Relaxed surfaces of CaLiBaKH6 (F-43m)

Miller indices refer to the conventional cell with roughly a = 8.5 Å. A slab's termination, or an adsorbate's site, needn't be the most stable one. Unless it was free, the lattice is the bulk crystal's, which may come from another functional.

A (110) slab (4 Ba, 4 Ca, 24 H, 4 K and 4 Li atoms), relaxed in r2SCAN:
40
Lattice="5.9688 0 0 0 8.4412 0 0 0 27.8596" pbc="T T F"
H 1.823 0.188 8.172
H 4.146 0.188 8.172
Ca 0 8.386 9.145
H 0 2.295 9.434
K 2.984 6.507 9.392
H 0 6.122 9.546
Ba 2.984 1.832 9.592
Li 0 4.194 9.84
H 1.462 4.258 10.864
H 4.507 4.258 10.864
H 1.469 8.402 10.967
H 4.5 8.402 10.967
K 0 2.023 12.429
H 2.984 1.988 12.394
Ca 2.984 4.206 12.419
H 2.984 6.412 12.422
Ba 0 6.456 12.351
Li 2.984 8.404 12.518
H 1.518 8.387 13.848
H 4.451 8.387 13.848
H 1.467 4.166 14.012
H 4.502 4.166 14.012
Li 0 4.183 15.341
H 0 2.191 15.437
K 2.984 6.244 15.43
Ca 0 8.427 15.44
Ba 2.984 2.236 15.508
H 0 6.208 15.466
H 1.515 4.182 16.892
H 4.453 4.182 16.892
H 1.522 0.038 16.995
H 4.447 0.038 16.995
Li 2.984 8.415 18.02
H 2.984 1.901 18.314
Ba 0 6.052 18.268
H 2.984 6.516 18.426
K 0 2.287 18.468
Ca 2.984 4.165 18.715
H 1.161 4.409 19.688
H 4.807 4.409 19.688

A (210) slab (6 Ba, 6 Ca, 36 H, 6 K and 6 Li atoms), relaxed in r2SCAN with the first 30 atoms held:
60
Lattice="8.4412 0 0 -4.2206 9.4375 0 0 0 28.1845" pbc="T T F"
H 4.221 3.698 11.675
K -2.11 8.494 11.714
Ba 2.11 8.494 11.714
H 0 3.852 11.752
H 4.221 0.982 12.58
H 0 0.905 12.734
H -2.024 5.663 12.657
Li 0 5.663 12.657
H 2.024 5.663 12.657
Ca 4.221 5.663 12.657
Ba 2.11 2.831 13.601
K 6.331 2.831 13.601
H 0 7.473 13.563
H 4.221 7.627 13.64
Li 0 0 14.545
H 2.024 0 14.545
Ca 4.221 0 14.545
H 6.417 0 14.545
H 0 4.757 14.468
H 4.221 4.68 14.622
H 0 1.81 15.45
H 4.221 1.965 15.527
Ba -2.11 6.606 15.489
K 2.11 6.606 15.489
Ca 0 3.775 16.432
H 2.197 3.775 16.432
Li 4.221 3.775 16.432
H 6.245 3.775 16.432
H 4.221 8.532 16.355
H 0 8.455 16.509
H -0.136 5.712 8.228
Ca -0.024 7.753 8.777
H -0.119 3.176 8.988
H -2.285 7.382 8.958
H 2.232 7.597 9.091
Li 4.24 7.672 9.289
K 1.921 4.801 9.762
Ba -1.824 4.81 9.919
H 4.312 0.013 10.152
H 4.172 9.099 10.306
Ca 0.061 1.79 10.599
H 4.184 6.411 10.619
H -0.023 6.667 10.814
H 6.269 1.913 10.926
Li 4.237 1.76 10.985
H 2.221 1.997 11.131
Ba 6.431 0.932 17.173
K 2.073 0.942 17.311
H 0.13 5.723 17.438
H 4.185 5.675 17.395
Li 0.022 7.426 17.985
H -1.885 7.452 18.285
H 4.167 2.844 18.419
H 1.933 7.494 18.465
H 0.031 3.167 18.571
Ca 4.284 7.649 18.602
H 8.251 0.324 18.889
Ba 2.269 4.707 18.943
K 6.187 4.63 19.132
H 4.131 6.011 20.154

A (111) slab (3 Ba, 3 Ca, 18 H, 3 K and 3 Li atoms), relaxed in r2SCAN with the first 10 atoms held:
30
Lattice="5.9688 0 0 -2.9844 5.1692 0 0 0 29.252" pbc="T T F"
Ba 0 0 12.823
H 2.984 0.07 12.774
H 1.553 2.549 12.774
H 4.416 2.549 12.774
Ca 0 3.446 14.042
H 0 1.653 15.31
K 2.984 1.723 15.26
H -1.553 4.343 15.31
H 1.553 4.343 15.31
Li 0 0 16.478
H 0 1.825 8.053
H -1.404 4.257 8.053
H 1.404 4.257 8.053
Ba 2.984 1.723 8.154
Ca 0 0 9.152
K 0 3.446 10.245
H 1.533 0.885 10.561
H 4.436 0.885 10.561
H 2.984 3.4 10.561
Li 2.984 1.723 11.615
Ba 0 3.446 17.51
H 1.444 0.834 17.758
H 4.525 0.834 17.758
H 2.984 3.502 17.758
Ca 2.984 1.723 19.097
K 0 0 19.95
H -1.38 2.65 20.23
H 1.38 2.65 20.23
H 0 5.039 20.23
Li 0 3.446 20.823

A (100) slab (3 Ba, 3 Ca, 18 H, 3 K and 3 Li atoms), relaxed in r2SCAN with the first 10 atoms held:
30
Lattice="5.9688 0 0 0 5.9688 0 0 0 26.4377" pbc="T T F"
Li 0 0 12.121
H 1.431 1.431 12.121
H 4.538 1.431 12.121
Ca 2.984 2.984 12.121
H 1.431 4.538 12.121
H 4.538 4.538 12.121
H 0 0 14.145
Ba 2.984 0 14.231
K 0 2.984 14.231
H 2.984 2.984 14.317
Ca 0 0 7.7
H 1.474 1.61 8.05
H 4.494 1.61 8.05
H 1.474 4.359 8.05
H 4.494 4.359 8.05
Li 2.984 2.984 8.065
K 2.984 0 9.732
Ba 0 2.984 9.741
H 0 0 9.996
H 2.984 2.984 9.977
Li 2.984 2.984 16.308
Ca 0 0 16.355
H 1.514 1.597 16.609
H 4.455 1.597 16.609
H 1.514 4.372 16.609
H 4.455 4.372 16.609
Ba 0 2.984 18.351
K 2.984 0 18.495
H 0 0 18.7
H 2.984 2.984 18.989

A (111) slab (9 Ba, 9 Ca, 54 H, 9 K and 9 Li atoms), relaxed in r2SCAN with the first 30 atoms held:
90
Lattice="10.3383 0 0 5.1692 8.9532 0 0 0 29.252" pbc="T T F"
Ba 0 0 12.823
H 5.24 0 12.774
H 7.719 1.431 12.774
H 2.549 1.553 12.774
Ba 5.169 2.984 12.823
H 10.409 2.984 12.774
H 2.549 4.416 12.774
H 7.719 4.538 12.774
H 5.24 5.969 12.774
Ba 10.338 5.969 12.823
H 7.719 7.4 12.774
H 12.888 7.522 12.774
Ca 3.446 0 14.042
Ca 8.615 2.984 14.042
Ca 3.446 5.969 14.042
H 1.653 0 15.31
K 6.892 0 15.26
H 9.512 1.431 15.31
H 4.343 1.553 15.31
K 1.723 2.984 15.26
H 6.822 2.984 15.31
H 4.343 4.416 15.31
H 9.512 4.538 15.31
K 6.892 5.969 15.26
H 11.991 5.969 15.31
H 9.512 7.4 15.31
H 4.343 7.522 15.31
Li 0 0 16.478
Li 5.169 2.984 16.478
Li 10.338 5.969 16.478
H 1.559 0.384 7.992
H 4.715 1.406 8.013
H 4.717 4.534 7.999
H 11.897 5.555 7.985
H 9.196 7.115 7.988
H 14.36 7.775 8.011
Ba 2.448 2.971 8.223
Ba 6.512 6.595 8.211
Ba 11.676 8.293 8.175
H 7.773 1.531 8.428
H 10.253 2.972 8.425
H 7.78 4.403 8.428
Ca 9.908 0.718 8.976
Ca 6.002 2.974 8.977
Ca 9.908 5.227 8.968
K 13.779 5.964 10.374
K 8.613 8.948 10.374
H 3.651 2.98 10.493
H 11.099 7.287 10.475
H 5.925 7.637 10.488
H 8.63 0.045 10.704
H 6.061 1.525 10.701
H 11.181 1.511 10.67
K 8.61 2.979 10.725
H 6.052 4.467 10.676
H 11.176 4.457 10.673
H 8.615 5.931 10.682
Li 6.915 0.04 11.636
Li 12.024 2.983 11.642
Li 6.91 5.934 11.64
Ba 3.446 0.014 17.492
Ba 8.616 2.997 17.494
Ba 13.784 5.982 17.493
H 0.942 1.381 17.718
H 6.111 4.363 17.723
H 11.288 7.346 17.723
H 8.641 0.138 17.808
H 5.91 1.479 17.797
H 3.468 3.121 17.807
H 11.073 4.461 17.799
H 8.639 6.109 17.801
H 5.908 7.445 17.801
Ca 12.013 2.936 19.14
Ca 6.849 5.92 19.139
Ca 12.015 8.909 19.139
K 5.12 2.912 19.961
K 10.295 5.901 19.957
H 10.043 8.582 20.046
K 5.129 8.878 19.965
H 2.75 1.289 20.092
H 10.047 2.6 20.063
H 7.94 4.279 20.076
H 4.881 5.598 20.063
H 13.095 7.27 20.096
H 7.439 1.504 20.616
H 12.624 4.481 20.608
H 7.46 7.452 20.621
Li 8.515 2.836 20.816
Li 13.685 5.824 20.817
Li 8.516 8.8 20.817

A (100) slab (12 Ba, 12 Ca, 72 H, 12 K and 12 Li atoms), relaxed in r2SCAN:
120
Lattice="8.4412 0 0 0 16.8824 0 0 0 28.4618" pbc="T T F"
Ca 4.26 4.247 7.732
Ca 8.401 16.856 7.732
H 6.533 4.493 7.926
H 6.129 16.61 7.926
H 2.234 0.058 7.966
H 1.987 4.162 7.966
Li 4.25 0.283 8.085
Li 8.411 3.938 8.085
H 0.033 2.125 8.193
H 4.187 2.095 8.193
H 4.375 6.349 8.195
H 8.287 14.754 8.195
Ba 2.11 2.11 9.88
H 8.426 4.476 9.864
K 2.177 6.397 9.874
H 0.042 8.526 9.926
H 4.178 12.577 9.926
K 2.044 14.706 9.874
H 4.236 16.627 9.864
H 8.387 0 9.954
K 6.331 2.11 9.954
H 4.275 4.22 9.954
Ba 6.231 6.314 9.983
H 4.196 8.748 9.987
H 0.025 12.355 9.987
Ba 6.43 14.789 9.983
K 6.331 10.552 10.124
Ba 2.11 10.552 10.362
H 4.267 6.26 11.945
H 8.395 14.843 11.945
Li 4.221 4.237 12.03
Ca 0.02 4.265 12.047
H 6.257 4.297 12.01
Ca 4.201 16.838 12.047
H 6.405 16.806 12.01
Li -0.001 16.866 12.03
H 2.004 -0.001 12.065
H 8.361 2.051 12.089
H 4.301 2.17 12.089
H 2.216 4.222 12.065
H 0.086 6.453 12.248
Ca 4.252 8.437 12.185
Li 8.433 8.433 12.151
H 2.047 8.485 12.179
H 6.441 8.528 12.201
H 0.082 10.465 12.245
H 4.138 10.638 12.245
H 2.174 12.618 12.179
H 6.221 12.575 12.201
Li 4.229 12.67 12.151
Ca 8.41 12.666 12.185
H 4.134 14.65 12.248
K 2.11 2.11 14.102
Ba 6.331 2.11 14.125
H 4.247 4.291 14.077
H 8.415 16.812 14.077
H 0.003 4.226 14.248
Ba 2.049 6.331 14.231
K 6.385 6.331 14.231
H 0.003 8.435 14.214
H 4.217 12.668 14.214
Ba 2.171 14.772 14.231
K 6.277 14.772 14.231
H 4.217 16.877 14.248
Ba 6.331 10.552 14.337
H 4.247 8.371 14.385
K 2.11 10.552 14.36
H 8.415 12.732 14.385
H 4.138 2.024 16.217
H 0.082 2.196 16.217
H 0.086 6.209 16.214
H 4.134 14.894 16.214
H 2.174 0.043 16.283
H 6.221 0.087 16.261
H 6.441 4.133 16.261
H 2.047 4.177 16.283
Ca 4.252 4.225 16.276
Li 8.433 4.229 16.311
Li 4.229 16.874 16.311
Ca 8.41 16.878 16.276
Ca 0.02 8.397 16.415
H 2.216 8.44 16.396
Li 4.221 8.425 16.432
H 4.301 10.492 16.373
H 8.361 10.611 16.373
Li -0.001 12.678 16.432
H 2.004 12.663 16.396
Ca 4.201 12.706 16.415
H 4.267 6.401 16.516
H 6.257 8.365 16.452
H 6.405 12.738 16.452
H 8.395 14.702 16.516
Ba 2.11 2.11 18.1
K 6.331 2.11 18.338
H 4.178 0.085 18.536
H 0.025 0.306 18.475
H 4.196 3.914 18.475
H 0.042 4.136 18.536
Ba 6.231 6.348 18.478
H 4.275 8.442 18.508
K 6.331 10.552 18.507
H 8.387 12.661 18.508
Ba 6.43 14.755 18.478
K 2.177 6.265 18.588
H 8.426 8.186 18.598
Ba 2.11 10.552 18.581
H 4.236 12.917 18.598
K 2.044 14.838 18.588
H 4.375 6.313 20.267
H 0.033 10.536 20.269
H 4.187 10.567 20.269
H 8.287 14.79 20.267
Li 8.411 8.724 20.377
Li 4.25 12.379 20.377
H 6.533 8.169 20.536
H 1.987 8.499 20.495
H 2.234 12.604 20.495
H 6.129 12.934 20.536
Ca 4.26 8.415 20.73
Ca 8.401 12.688 20.73
